Relaxed structures from a DFT study of an adlayer of atomic Si on Pt(111)

They can include metastable forms and reference structures, such as a clean host or a free molecule. Learned potentials proposed many of the starting structures, and made any amorphous part.

A slab (Pt76Si), relaxed in rev-vdW-DF2 with the first 38 atoms held:
77
Lattice="12.1874 0 0 -6.0937 10.5546 0 0 0 22.5" pbc="T T F"
Pt 0 0 6
Pt 4.811 0.555 6
Pt 9.622 1.111 6
Pt 2.245 1.667 6
Pt 7.056 2.222 6
Pt -0.321 2.777 6
Pt 4.49 3.333 6
Pt 9.301 3.889 6
Pt 1.924 4.444 6
Pt 6.735 5 6
Pt -0.641 5.555 6
Pt 4.169 6.111 6
Pt -3.207 6.666 6
Pt 1.604 7.222 6
Pt 6.414 7.777 6
Pt -0.962 8.333 6
Pt 3.849 8.888 6
Pt -3.528 9.444 6
Pt 1.283 9.999 6
Pt 3.207 0.37 8.283
Pt 8.018 0.926 8.283
Pt 0.641 1.481 8.283
Pt 5.452 2.037 8.283
Pt 10.263 2.592 8.283
Pt 2.886 3.148 8.283
Pt 7.697 3.703 8.283
Pt 0.321 4.259 8.283
Pt 5.132 4.814 8.283
Pt -2.245 5.37 8.283
Pt 2.566 5.925 8.283
Pt 7.377 6.481 8.283
Pt 0 7.036 8.283
Pt 4.811 7.592 8.283
Pt -2.566 8.147 8.283
Pt 2.245 8.703 8.283
Pt -5.132 9.258 8.283
Pt -0.321 9.814 8.283
Pt 4.49 10.369 8.283
Pt 1.609 0.185 10.539
Pt 11.224 1.296 10.538
Pt 1.29 2.96 10.542
Pt -1.281 4.071 10.535
Pt 0.969 5.736 10.536
Pt -1.603 6.848 10.537
Pt 3.212 7.402 10.535
Pt -4.17 7.958 10.544
Pt 0.646 8.518 10.538
Pt 5.454 9.07 10.537
Pt -1.92 9.628 10.536
Pt 2.887 10.185 10.543
Pt 6.419 0.749 10.557
Pt 3.86 1.856 10.558
Pt 8.653 2.409 10.557
Pt 6.097 3.517 10.575
Pt 3.54 4.621 10.558
Pt 8.333 5.179 10.557
Pt 5.777 6.286 10.557
Pt 0.007 0.008 12.831
Pt 4.809 0.53 12.833
Pt 9.654 1.106 12.844
Pt 2.233 1.66 12.843
Pt -0.31 2.781 12.835
Pt 9.341 3.898 12.831
Pt 1.907 4.459 12.844
Pt -0.633 5.568 12.832
Pt 4.156 6.142 12.834
Pt -3.18 6.689 12.841
Pt 1.607 7.221 12.834
Pt 6.416 7.812 12.844
Pt -0.946 8.333 12.832
Pt 3.857 8.897 12.835
Pt -3.522 9.451 12.833
Pt 1.297 9.977 12.843
Pt 7.113 2.162 12.919
Pt 4.42 3.329 12.921
Pt 6.774 5.085 12.917
Si 6.107 3.527 14.517

A slab (Pt76Si), relaxed in rev-vdW-DF2 with the first 38 atoms held:
77
Lattice="12.1874 0 0 -6.0937 10.5546 0 0 0 22.5" pbc="T T F"
Pt 0 0 6
Pt 4.811 0.555 6
Pt 9.622 1.111 6
Pt 2.245 1.667 6
Pt 7.056 2.222 6
Pt -0.321 2.777 6
Pt 4.49 3.333 6
Pt 9.301 3.889 6
Pt 1.924 4.444 6
Pt 6.735 5 6
Pt -0.641 5.555 6
Pt 4.169 6.111 6
Pt -3.207 6.666 6
Pt 1.604 7.222 6
Pt 6.414 7.777 6
Pt -0.962 8.333 6
Pt 3.849 8.888 6
Pt -3.528 9.444 6
Pt 1.283 9.999 6
Pt 3.207 0.37 8.283
Pt 8.018 0.926 8.283
Pt 0.641 1.481 8.283
Pt 5.452 2.037 8.283
Pt 10.263 2.592 8.283
Pt 2.886 3.148 8.283
Pt 7.697 3.703 8.283
Pt 0.321 4.259 8.283
Pt 5.132 4.814 8.283
Pt -2.245 5.37 8.283
Pt 2.566 5.925 8.283
Pt 7.377 6.481 8.283
Pt 0 7.036 8.283
Pt 4.811 7.592 8.283
Pt -2.566 8.147 8.283
Pt 2.245 8.703 8.283
Pt -5.132 9.258 8.283
Pt -0.321 9.814 8.283
Pt 4.49 10.369 8.283
Pt 1.605 0.177 10.541
Pt 6.419 0.744 10.536
Pt 11.229 1.286 10.538
Pt 3.855 1.854 10.539
Pt 8.663 2.407 10.54
Pt 1.284 2.959 10.536
Pt 6.105 3.53 10.55
Pt -1.286 4.073 10.539
Pt 3.535 4.629 10.54
Pt 0.958 5.737 10.538
Pt 3.212 7.401 10.54
Pt 0.638 8.513 10.534
Pt 5.463 9.056 10.55
Pt -1.926 9.625 10.54
Pt 2.893 10.176 10.536
Pt 8.336 5.191 10.58
Pt 5.787 6.294 10.58
Pt -1.616 6.848 10.551
Pt -4.171 7.95 10.579
Pt 0.003 0.011 12.838
Pt 4.824 0.563 12.83
Pt 9.629 1.105 12.832
Pt 2.249 1.681 12.83
Pt 7.066 2.217 12.834
Pt -0.307 2.781 12.83
Pt 4.497 3.333 12.835
Pt 9.335 3.855 12.837
Pt 1.926 4.442 12.829
Pt -0.628 5.556 12.837
Pt 4.134 6.11 12.837
Pt 1.603 7.231 12.83
Pt -0.947 8.339 12.834
Pt 3.847 8.896 12.836
Pt -3.505 9.488 12.836
Pt 1.289 10.001 12.825
Pt -3.146 6.677 12.949
Pt 6.386 7.828 12.95
Pt 6.722 4.952 12.952
Si 7.384 6.489 14.578

A slab (Pt76Si3), relaxed in rev-vdW-DF2 with the first 38 atoms held:
79
Lattice="12.1874 0 0 -6.0937 10.5546 0 0 0 22.5" pbc="T T F"
Pt 0 0 6
Pt 4.811 0.555 6
Pt 9.622 1.111 6
Pt 2.245 1.667 6
Pt 7.056 2.222 6
Pt -0.321 2.777 6
Pt 4.49 3.333 6
Pt 9.301 3.889 6
Pt 1.924 4.444 6
Pt 6.735 5 6
Pt -0.641 5.555 6
Pt 4.169 6.111 6
Pt -3.207 6.666 6
Pt 1.604 7.222 6
Pt 6.414 7.777 6
Pt -0.962 8.333 6
Pt 3.849 8.888 6
Pt -3.528 9.444 6
Pt 1.283 9.999 6
Pt 3.207 0.37 8.283
Pt 8.018 0.926 8.283
Pt 0.641 1.481 8.283
Pt 5.452 2.037 8.283
Pt 10.263 2.592 8.283
Pt 2.886 3.148 8.283
Pt 7.697 3.703 8.283
Pt 0.321 4.259 8.283
Pt 5.132 4.814 8.283
Pt -2.245 5.37 8.283
Pt 2.566 5.925 8.283
Pt 7.377 6.481 8.283
Pt 0 7.036 8.283
Pt 4.811 7.592 8.283
Pt -2.566 8.147 8.283
Pt 2.245 8.703 8.283
Pt -5.132 9.258 8.283
Pt -0.321 9.814 8.283
Pt 4.49 10.369 8.283
Pt 1.604 0.185 10.527
Pt 11.213 1.292 10.546
Pt 3.857 1.852 10.55
Pt 5.772 6.282 10.547
Pt -1.594 6.84 10.549
Pt -4.173 7.954 10.532
Pt 5.438 9.067 10.547
Pt -1.921 9.621 10.526
Pt 6.422 0.735 10.568
Pt 8.653 2.399 10.569
Pt 1.285 2.967 10.55
Pt 6.092 3.509 10.562
Pt -1.279 4.075 10.551
Pt 3.529 4.62 10.568
Pt 8.333 5.173 10.553
Pt 0.97 5.737 10.563
Pt 3.202 7.403 10.564
Pt 0.651 8.511 10.569
Pt 2.881 10.179 10.573
Pt 4.77 0.531 12.838
Pt 2.235 1.637 12.843
Pt -0.307 2.762 12.836
Pt 9.313 3.902 12.842
Pt 4.19 6.109 12.833
Pt -3.21 6.687 12.842
Pt 6.435 7.796 12.845
Pt -1.001 8.342 12.835
Pt -3.536 9.437 12.83
Pt -6.063 10.553 12.819
Pt 9.667 1.171 12.922
Pt 7.077 2.19 12.919
Pt 4.446 3.301 12.928
Pt 1.954 4.386 12.923
Pt 6.77 5.07 12.919
Pt -0.708 5.555 12.92
Pt 1.619 7.255 12.922
Pt 3.91 8.843 12.924
Pt 1.202 9.987 12.934
Si 0.949 5.722 14.549
Si 2.892 10.186 14.536
Si 6.104 3.546 14.553

A slab (Pt76Si3), relaxed in rev-vdW-DF2 with the first 38 atoms held:
79
Lattice="12.1874 0 0 -6.0937 10.5546 0 0 0 22.5" pbc="T T F"
Pt 0 0 6
Pt 4.811 0.555 6
Pt 9.622 1.111 6
Pt 2.245 1.667 6
Pt 7.056 2.222 6
Pt -0.321 2.777 6
Pt 4.49 3.333 6
Pt 9.301 3.889 6
Pt 1.924 4.444 6
Pt 6.735 5 6
Pt -0.641 5.555 6
Pt 4.169 6.111 6
Pt -3.207 6.666 6
Pt 1.604 7.222 6
Pt 6.414 7.777 6
Pt -0.962 8.333 6
Pt 3.849 8.888 6
Pt -3.528 9.444 6
Pt 1.283 9.999 6
Pt 3.207 0.37 8.283
Pt 8.018 0.926 8.283
Pt 0.641 1.481 8.283
Pt 5.452 2.037 8.283
Pt 10.263 2.592 8.283
Pt 2.886 3.148 8.283
Pt 7.697 3.703 8.283
Pt 0.321 4.259 8.283
Pt 5.132 4.814 8.283
Pt -2.245 5.37 8.283
Pt 2.566 5.925 8.283
Pt 7.377 6.481 8.283
Pt 0 7.036 8.283
Pt 4.811 7.592 8.283
Pt -2.566 8.147 8.283
Pt 2.245 8.703 8.283
Pt -5.132 9.258 8.283
Pt -0.321 9.814 8.283
Pt 4.49 10.369 8.283
Pt 6.416 0.725 10.549
Pt 6.096 3.508 10.524
Pt 3.524 4.623 10.549
Pt 8.344 5.182 10.548
Pt 0.963 5.728 10.547
Pt -1.609 6.846 10.549
Pt 0.647 8.515 10.546
Pt 1.606 0.179 10.563
Pt 11.226 1.289 10.563
Pt 3.84 1.844 10.553
Pt 8.665 2.392 10.552
Pt 1.28 2.952 10.566
Pt -1.279 4.06 10.559
Pt 5.777 6.295 10.552
Pt 3.21 7.406 10.559
Pt -4.172 7.959 10.566
Pt 5.454 9.063 10.564
Pt -1.932 9.62 10.557
Pt 2.895 10.176 10.566
Pt 7.047 2.233 12.83
Pt 4.517 3.326 12.828
Pt 6.729 4.974 12.831
Pt -0.639 5.565 12.841
Pt 1.593 7.212 12.841
Pt -0.946 8.321 12.839
Pt 6.095 10.547 12.82
Pt 4.827 0.564 12.858
Pt 9.626 1.155 12.924
Pt 2.285 1.636 12.926
Pt -0.375 2.783 12.93
Pt 9.282 3.888 12.859
Pt 1.958 4.502 12.911
Pt 4.181 6.083 12.855
Pt -3.166 6.604 12.918
Pt 6.381 7.745 12.927
Pt 3.873 8.828 12.93
Pt -3.487 9.481 12.928
Pt 1.221 9.993 12.917
Si 1.29 2.983 14.553
Si -4.147 7.946 14.557
Si 2.876 10.172 14.554

A slab (Pt76Si3), relaxed in rev-vdW-DF2 with the first 38 atoms held:
79
Lattice="12.1874 0 0 -6.0937 10.5546 0 0 0 22.5" pbc="T T F"
Pt 0 0 6
Pt 4.811 0.555 6
Pt 9.622 1.111 6
Pt 2.245 1.667 6
Pt 7.056 2.222 6
Pt -0.321 2.777 6
Pt 4.49 3.333 6
Pt 9.301 3.889 6
Pt 1.924 4.444 6
Pt 6.735 5 6
Pt -0.641 5.555 6
Pt 4.169 6.111 6
Pt -3.207 6.666 6
Pt 1.604 7.222 6
Pt 6.414 7.777 6
Pt -0.962 8.333 6
Pt 3.849 8.888 6
Pt -3.528 9.444 6
Pt 1.283 9.999 6
Pt 3.207 0.37 8.283
Pt 8.018 0.926 8.283
Pt 0.641 1.481 8.283
Pt 5.452 2.037 8.283
Pt 10.263 2.592 8.283
Pt 2.886 3.148 8.283
Pt 7.697 3.703 8.283
Pt 0.321 4.259 8.283
Pt 5.132 4.814 8.283
Pt -2.245 5.37 8.283
Pt 2.566 5.925 8.283
Pt 7.377 6.481 8.283
Pt 0 7.036 8.283
Pt 4.811 7.592 8.283
Pt -2.566 8.147 8.283
Pt 2.245 8.703 8.283
Pt -5.132 9.258 8.283
Pt -0.321 9.814 8.283
Pt 4.49 10.369 8.283
Pt 6.413 0.741 10.549
Pt 11.226 1.287 10.526
Pt 8.655 2.407 10.55
Pt -1.278 4.072 10.55
Pt 3.202 7.392 10.55
Pt 0.643 8.503 10.546
Pt 5.458 9.054 10.549
Pt -1.928 9.616 10.543
Pt 2.886 10.174 10.538
Pt 1.61 0.172 10.55
Pt 3.853 1.849 10.558
Pt 1.288 2.961 10.552
Pt 6.092 3.517 10.564
Pt 3.528 4.619 10.57
Pt 8.335 5.181 10.572
Pt 0.962 5.731 10.565
Pt 5.779 6.285 10.564
Pt -1.607 6.836 10.569
Pt -4.167 7.949 10.57
Pt 12.179 0.009 12.825
Pt 4.823 0.536 12.839
Pt 9.641 1.089 12.84
Pt -0.324 2.739 12.834
Pt 9.33 3.846 12.846
Pt 4.159 6.119 12.836
Pt -0.943 8.346 12.826
Pt 1.289 9.995 12.848
Pt 2.23 1.651 12.857
Pt 7.111 2.156 12.91
Pt 4.444 3.303 12.926
Pt 1.945 4.388 12.927
Pt 6.756 5.031 12.923
Pt -0.676 5.526 12.933
Pt -3.164 6.614 12.933
Pt 1.631 7.277 12.92
Pt 6.34 7.786 12.928
Pt 3.844 8.907 12.851
Pt -3.499 9.499 12.913
Si 6.111 3.484 14.547
Si -4.17 7.975 14.542
Si 0.984 5.752 14.562

A slab (Pt76Si3), relaxed in rev-vdW-DF2 with the first 38 atoms held:
79
Lattice="12.1874 0 0 -6.0937 10.5546 0 0 0 22.5" pbc="T T F"
Pt 0 0 6
Pt 4.811 0.555 6
Pt 9.622 1.111 6
Pt 2.245 1.667 6
Pt 7.056 2.222 6
Pt -0.321 2.777 6
Pt 4.49 3.333 6
Pt 9.301 3.889 6
Pt 1.924 4.444 6
Pt 6.735 5 6
Pt -0.641 5.555 6
Pt 4.169 6.111 6
Pt -3.207 6.666 6
Pt 1.604 7.222 6
Pt 6.414 7.777 6
Pt -0.962 8.333 6
Pt 3.849 8.888 6
Pt -3.528 9.444 6
Pt 1.283 9.999 6
Pt 3.207 0.37 8.283
Pt 8.018 0.926 8.283
Pt 0.641 1.481 8.283
Pt 5.452 2.037 8.283
Pt 10.263 2.592 8.283
Pt 2.886 3.148 8.283
Pt 7.697 3.703 8.283
Pt 0.321 4.259 8.283
Pt 5.132 4.814 8.283
Pt -2.245 5.37 8.283
Pt 2.566 5.925 8.283
Pt 7.377 6.481 8.283
Pt 0 7.036 8.283
Pt 4.811 7.592 8.283
Pt -2.566 8.147 8.283
Pt 2.245 8.703 8.283
Pt -5.132 9.258 8.283
Pt -0.321 9.814 8.283
Pt 4.49 10.369 8.283
Pt 1.612 0.173 10.545
Pt 11.223 1.287 10.543
Pt 8.663 2.395 10.547
Pt 1.285 2.963 10.544
Pt 6.09 3.509 10.529
Pt 3.519 4.626 10.547
Pt 8.344 5.18 10.528
Pt 5.772 6.294 10.528
Pt -4.161 7.963 10.547
Pt 6.416 0.722 10.568
Pt 3.854 1.836 10.551
Pt -1.275 4.077 10.554
Pt 0.964 5.741 10.566
Pt -1.59 6.852 10.569
Pt 3.195 7.408 10.569
Pt 0.643 8.513 10.588
Pt 5.442 9.069 10.551
Pt -1.917 9.619 10.565
Pt 2.882 10.177 10.566
Pt 0.015 0.003 12.832
Pt 2.236 1.665 12.833
Pt 7.054 2.261 12.83
Pt -0.311 2.762 12.834
Pt 4.51 3.346 12.847
Pt 9.282 3.897 12.843
Pt 6.74 4.999 12.829
Pt 4.209 6.087 12.83
Pt -3.236 6.642 12.832
Pt 6.424 7.753 12.843
Pt 4.826 0.636 12.925
Pt 9.652 1.186 12.908
Pt 1.98 4.383 12.915
Pt -0.709 5.523 12.926
Pt 1.643 7.245 12.931
Pt -0.955 8.289 12.93
Pt 3.916 8.831 12.924
Pt -3.595 9.425 12.916
Pt 1.248 10.014 12.93
Si 0.961 5.699 14.546
Si -1.944 9.655 14.547
Si 2.934 10.2 14.537

A slab (Pt76Si6), relaxed in rev-vdW-DF2 with the first 38 atoms held:
82
Lattice="12.1874 0 0 -6.0937 10.5546 0 0 0 22.5" pbc="T T F"
Pt 0 0 6
Pt 4.811 0.555 6
Pt 9.622 1.111 6
Pt 2.245 1.667 6
Pt 7.056 2.222 6
Pt -0.321 2.777 6
Pt 4.49 3.333 6
Pt 9.301 3.889 6
Pt 1.924 4.444 6
Pt 6.735 5 6
Pt -0.641 5.555 6
Pt 4.169 6.111 6
Pt -3.207 6.666 6
Pt 1.604 7.222 6
Pt 6.414 7.777 6
Pt -0.962 8.333 6
Pt 3.849 8.888 6
Pt -3.528 9.444 6
Pt 1.283 9.999 6
Pt 3.207 0.37 8.283
Pt 8.018 0.926 8.283
Pt 0.641 1.481 8.283
Pt 5.452 2.037 8.283
Pt 10.263 2.592 8.283
Pt 2.886 3.148 8.283
Pt 7.697 3.703 8.283
Pt 0.321 4.259 8.283
Pt 5.132 4.814 8.283
Pt -2.245 5.37 8.283
Pt 2.566 5.925 8.283
Pt 7.377 6.481 8.283
Pt 0 7.036 8.283
Pt 4.811 7.592 8.283
Pt -2.566 8.147 8.283
Pt 2.245 8.703 8.283
Pt -5.132 9.258 8.283
Pt -0.321 9.814 8.283
Pt 4.49 10.369 8.283
Pt -1.276 4.058 10.547
Pt 5.455 9.063 10.549
Pt 1.606 0.174 10.578
Pt 6.41 0.731 10.572
Pt 11.229 1.277 10.574
Pt 3.844 1.841 10.562
Pt 8.655 2.393 10.551
Pt 1.279 2.949 10.577
Pt 6.091 3.515 10.566
Pt 3.524 4.615 10.55
Pt 8.332 5.175 10.579
Pt 0.96 5.727 10.555
Pt 5.786 6.286 10.577
Pt -1.605 6.837 10.56
Pt 3.202 7.404 10.553
Pt -4.167 7.951 10.581
Pt 0.634 8.506 10.571
Pt -1.929 9.619 10.555
Pt 2.885 10.174 10.557
Pt 9.329 3.853 12.834
Pt 4.155 6.097 12.818
Pt 4.817 0.592 12.916
Pt 9.629 1.137 12.923
Pt 2.25 1.661 12.944
Pt 7.096 2.191 12.905
Pt -0.343 2.78 12.945
Pt 4.432 3.325 12.915
Pt 1.953 4.423 12.922
Pt -0.694 5.516 12.929
Pt -3.175 6.629 12.938
Pt 1.628 7.242 12.914
Pt 6.386 7.788 12.943
Pt -0.943 8.271 12.909
Pt 3.891 8.833 12.918
Pt -3.55 9.42 12.928
Pt 1.244 9.976 12.916
Pt 6.092 10.511 12.938
Pt 6.735 4.991 13.026
Si 0.626 1.462 14.62
Si 6.016 3.334 14.617
Si 0.956 5.744 14.574
Si -1.893 9.616 14.568
Si 2.892 10.157 14.566
Si 7.439 6.614 14.653

A slab (Pt76Si6), relaxed in rev-vdW-DF2 with the first 38 atoms held:
82
Lattice="12.1874 0 0 -6.0937 10.5546 0 0 0 22.5" pbc="T T F"
Pt 0 0 6
Pt 4.811 0.555 6
Pt 9.622 1.111 6
Pt 2.245 1.667 6
Pt 7.056 2.222 6
Pt -0.321 2.777 6
Pt 4.49 3.333 6
Pt 9.301 3.889 6
Pt 1.924 4.444 6
Pt 6.735 5 6
Pt -0.641 5.555 6
Pt 4.169 6.111 6
Pt -3.207 6.666 6
Pt 1.604 7.222 6
Pt 6.414 7.777 6
Pt -0.962 8.333 6
Pt 3.849 8.888 6
Pt -3.528 9.444 6
Pt 1.283 9.999 6
Pt 3.207 0.37 8.283
Pt 8.018 0.926 8.283
Pt 0.641 1.481 8.283
Pt 5.452 2.037 8.283
Pt 10.263 2.592 8.283
Pt 2.886 3.148 8.283
Pt 7.697 3.703 8.283
Pt 0.321 4.259 8.283
Pt 5.132 4.814 8.283
Pt -2.245 5.37 8.283
Pt 2.566 5.925 8.283
Pt 7.377 6.481 8.283
Pt 0 7.036 8.283
Pt 4.811 7.592 8.283
Pt -2.566 8.147 8.283
Pt 2.245 8.703 8.283
Pt -5.132 9.258 8.283
Pt -0.321 9.814 8.283
Pt 4.49 10.369 8.283
Pt 8.652 2.398 10.549
Pt -1.28 4.06 10.55
Pt 8.34 5.185 10.547
Pt 1.604 0.178 10.57
Pt 6.411 0.733 10.578
Pt 11.226 1.283 10.574
Pt 3.85 1.841 10.569
Pt 1.283 2.951 10.58
Pt 6.087 3.514 10.575
Pt 3.528 4.618 10.56
Pt 0.963 5.728 10.556
Pt 5.774 6.292 10.556
Pt -1.599 6.846 10.577
Pt 3.206 7.398 10.575
Pt -4.167 7.957 10.58
Pt 0.636 8.507 10.56
Pt 5.451 9.07 10.557
Pt -1.928 9.621 10.568
Pt 2.88 10.176 10.556
Pt 9.299 3.88 12.849
Pt 4.805 0.544 12.944
Pt 9.616 1.159 12.915
Pt 2.255 1.652 12.944
Pt 7.087 2.233 12.938
Pt -0.354 2.789 12.942
Pt 4.472 3.331 12.943
Pt 1.962 4.407 12.921
Pt 6.786 4.971 12.916
Pt -0.685 5.514 12.919
Pt 4.136 6.082 12.91
Pt -3.204 6.62 12.944
Pt 1.602 7.253 12.911
Pt 6.424 7.818 12.916
Pt -0.95 8.336 12.942
Pt 3.884 8.861 12.91
Pt -3.525 9.447 12.945
Pt 1.24 9.972 12.921
Pt 6.098 10.531 12.941
Si 0.631 1.484 14.62
Si 5.47 2.036 14.62
Si 0.961 5.731 14.566
Si 5.778 6.291 14.563
Si -2.569 8.125 14.622
Si 2.89 10.182 14.564

A slab (Pt76Si6), relaxed in rev-vdW-DF2 with the first 38 atoms held:
82
Lattice="12.1874 0 0 -6.0937 10.5546 0 0 0 22.5" pbc="T T F"
Pt 0 0 6
Pt 4.811 0.555 6
Pt 9.622 1.111 6
Pt 2.245 1.667 6
Pt 7.056 2.222 6
Pt -0.321 2.777 6
Pt 4.49 3.333 6
Pt 9.301 3.889 6
Pt 1.924 4.444 6
Pt 6.735 5 6
Pt -0.641 5.555 6
Pt 4.169 6.111 6
Pt -3.207 6.666 6
Pt 1.604 7.222 6
Pt 6.414 7.777 6
Pt -0.962 8.333 6
Pt 3.849 8.888 6
Pt -3.528 9.444 6
Pt 1.283 9.999 6
Pt 3.207 0.37 8.283
Pt 8.018 0.926 8.283
Pt 0.641 1.481 8.283
Pt 5.452 2.037 8.283
Pt 10.263 2.592 8.283
Pt 2.886 3.148 8.283
Pt 7.697 3.703 8.283
Pt 0.321 4.259 8.283
Pt 5.132 4.814 8.283
Pt -2.245 5.37 8.283
Pt 2.566 5.925 8.283
Pt 7.377 6.481 8.283
Pt 0 7.036 8.283
Pt 4.811 7.592 8.283
Pt -2.566 8.147 8.283
Pt 2.245 8.703 8.283
Pt -5.132 9.258 8.283
Pt -0.321 9.814 8.283
Pt 4.49 10.369 8.283
Pt 1.592 0.18 10.536
Pt 1.273 2.968 10.548
Pt -1.917 9.623 10.543
Pt 6.422 0.74 10.556
Pt 11.219 1.3 10.574
Pt 3.853 1.849 10.554
Pt 8.665 2.413 10.595
Pt 6.095 3.515 10.566
Pt -1.293 4.076 10.586
Pt 3.52 4.627 10.551
Pt 8.341 5.176 10.573
Pt 0.961 5.746 10.579
Pt 5.764 6.288 10.572
Pt -1.601 6.846 10.571
Pt 3.202 7.407 10.564
Pt -4.178 7.951 10.553
Pt 0.642 8.521 10.577
Pt 5.442 9.068 10.556
Pt 2.889 10.186 10.557
Pt 2.229 1.659 12.828
Pt -3.523 9.467 12.827
Pt 0.042 0.032 12.916
Pt 4.736 0.545 12.915
Pt 9.616 1.088 12.93
Pt 7.051 2.257 12.916
Pt -0.279 2.788 12.939
Pt 4.497 3.295 12.909
Pt 1.89 4.413 12.921
Pt 6.68 4.998 12.91
Pt -0.626 5.561 12.937
Pt 4.162 6.155 12.916
Pt -3.197 6.746 12.911
Pt 6.441 7.764 12.916
Pt -0.99 8.372 12.942
Pt 3.808 8.891 12.928
Pt 1.311 9.994 12.925
Pt 9.313 3.909 13.039
Pt 1.621 7.241 12.95
Si 6.374 0.75 14.569
Si 3.529 4.622 14.57
Si 8.219 5.369 14.613
Si -0.011 7.066 14.62
Si 5.463 9.086 14.576
Si 10.367 2.469 14.65

A slab (Pt76Si6), relaxed in rev-vdW-DF2 with the first 38 atoms held:
82
Lattice="12.1874 0 0 -6.0937 10.5546 0 0 0 22.5" pbc="T T F"
Pt 0 0 6
Pt 4.811 0.555 6
Pt 9.622 1.111 6
Pt 2.245 1.667 6
Pt 7.056 2.222 6
Pt -0.321 2.777 6
Pt 4.49 3.333 6
Pt 9.301 3.889 6
Pt 1.924 4.444 6
Pt 6.735 5 6
Pt -0.641 5.555 6
Pt 4.169 6.111 6
Pt -3.207 6.666 6
Pt 1.604 7.222 6
Pt 6.414 7.777 6
Pt -0.962 8.333 6
Pt 3.849 8.888 6
Pt -3.528 9.444 6
Pt 1.283 9.999 6
Pt 3.207 0.37 8.283
Pt 8.018 0.926 8.283
Pt 0.641 1.481 8.283
Pt 5.452 2.037 8.283
Pt 10.263 2.592 8.283
Pt 2.886 3.148 8.283
Pt 7.697 3.703 8.283
Pt 0.321 4.259 8.283
Pt 5.132 4.814 8.283
Pt -2.245 5.37 8.283
Pt 2.566 5.925 8.283
Pt 7.377 6.481 8.283
Pt 0 7.036 8.283
Pt 4.811 7.592 8.283
Pt -2.566 8.147 8.283
Pt 2.245 8.703 8.283
Pt -5.132 9.258 8.283
Pt -0.321 9.814 8.283
Pt 4.49 10.369 8.283
Pt -1.285 4.072 10.543
Pt 1.61 0.17 10.57
Pt 6.413 0.732 10.553
Pt 11.242 1.272 10.555
Pt 3.857 1.842 10.573
Pt 8.658 2.407 10.552
Pt 1.29 2.954 10.553
Pt 6.092 3.516 10.571
Pt 3.527 4.624 10.556
Pt 8.338 5.183 10.561
Pt 0.962 5.736 10.575
Pt 5.771 6.291 10.573
Pt -1.605 6.843 10.578
Pt 3.2 7.396 10.561
Pt -4.17 7.957 10.566
Pt 0.632 8.509 10.578
Pt 5.454 9.063 10.57
Pt -1.923 9.618 10.566
Pt 2.881 10.172 10.551
Pt 9.634 1.112 12.822
Pt -0.339 2.778 12.835
Pt 4.779 0.534 12.932
Pt 2.251 1.709 12.898
Pt 7.087 2.252 12.909
Pt 4.52 3.299 12.917
Pt 9.351 3.832 12.926
Pt 1.872 4.417 12.924
Pt 6.702 4.987 12.92
Pt -0.646 5.512 12.94
Pt 4.166 6.147 12.92
Pt -3.201 6.683 12.935
Pt 1.607 7.222 12.944
Pt 6.434 7.744 12.914
Pt 3.784 8.882 12.907
Pt -3.492 9.4 12.925
Pt 1.316 9.988 12.92
Pt 12.167 0.028 12.999
Pt -0.976 8.334 12.952
Si 1.783 0.226 14.62
Si 6.432 0.757 14.577
Si 3.521 4.617 14.568
Si 8.346 5.144 14.577
Si -0.011 7.009 14.625
Si 5.353 8.92 14.616

A slab (Pt76Si7), relaxed in rev-vdW-DF2 with the first 38 atoms held:
83
Lattice="12.1874 0 0 -6.0937 10.5546 0 0 0 22.5" pbc="T T F"
Pt 0 0 6
Pt 4.811 0.555 6
Pt 9.622 1.111 6
Pt 2.245 1.667 6
Pt 7.056 2.222 6
Pt -0.321 2.777 6
Pt 4.49 3.333 6
Pt 9.301 3.889 6
Pt 1.924 4.444 6
Pt 6.735 5 6
Pt -0.641 5.555 6
Pt 4.169 6.111 6
Pt -3.207 6.666 6
Pt 1.604 7.222 6
Pt 6.414 7.777 6
Pt -0.962 8.333 6
Pt 3.849 8.888 6
Pt -3.528 9.444 6
Pt 1.283 9.999 6
Pt 3.207 0.37 8.283
Pt 8.018 0.926 8.283
Pt 0.641 1.481 8.283
Pt 5.452 2.037 8.283
Pt 10.263 2.592 8.283
Pt 2.886 3.148 8.283
Pt 7.697 3.703 8.283
Pt 0.321 4.259 8.283
Pt 5.132 4.814 8.283
Pt -2.245 5.37 8.283
Pt 2.566 5.925 8.283
Pt 7.377 6.481 8.283
Pt 0 7.036 8.283
Pt 4.811 7.592 8.283
Pt -2.566 8.147 8.283
Pt 2.245 8.703 8.283
Pt -5.132 9.258 8.283
Pt -0.321 9.814 8.283
Pt 4.49 10.369 8.283
Pt 1.599 0.18 10.568
Pt 6.416 0.739 10.551
Pt 11.234 1.286 10.594
Pt 3.849 1.848 10.569
Pt 8.669 2.408 10.591
Pt 1.275 2.96 10.554
Pt 6.095 3.515 10.562
Pt -1.29 4.066 10.58
Pt 3.522 4.628 10.551
Pt 8.344 5.175 10.569
Pt 0.959 5.741 10.573
Pt 5.771 6.291 10.567
Pt -1.603 6.842 10.57
Pt 3.202 7.407 10.557
Pt -4.171 7.959 10.559
Pt 0.636 8.52 10.573
Pt 5.454 9.073 10.57
Pt -1.925 9.623 10.557
Pt 2.89 10.188 10.551
Pt 4.773 0.542 12.921
Pt 9.613 1.086 12.935
Pt 2.255 1.72 12.897
Pt 7.054 2.255 12.912
Pt -0.297 2.797 12.937
Pt 4.514 3.312 12.912
Pt 1.885 4.432 12.923
Pt 6.688 4.993 12.906
Pt -0.631 5.555 12.936
Pt 4.161 6.154 12.918
Pt -3.198 6.711 12.917
Pt 1.613 7.235 12.94
Pt 6.432 7.746 12.91
Pt -0.974 8.348 12.942
Pt 3.783 8.884 12.904
Pt -3.489 9.415 12.911
Pt 1.307 9.992 12.919
Pt 0.001 0.001 13.015
Pt 9.308 3.898 13.034
Si 1.82 0.228 14.624
Si 6.41 0.753 14.582
Si 3.529 4.628 14.576
Si 8.214 5.341 14.628
Si 0 7.045 14.628
Si 5.342 8.89 14.625
Si 10.353 2.472 14.659
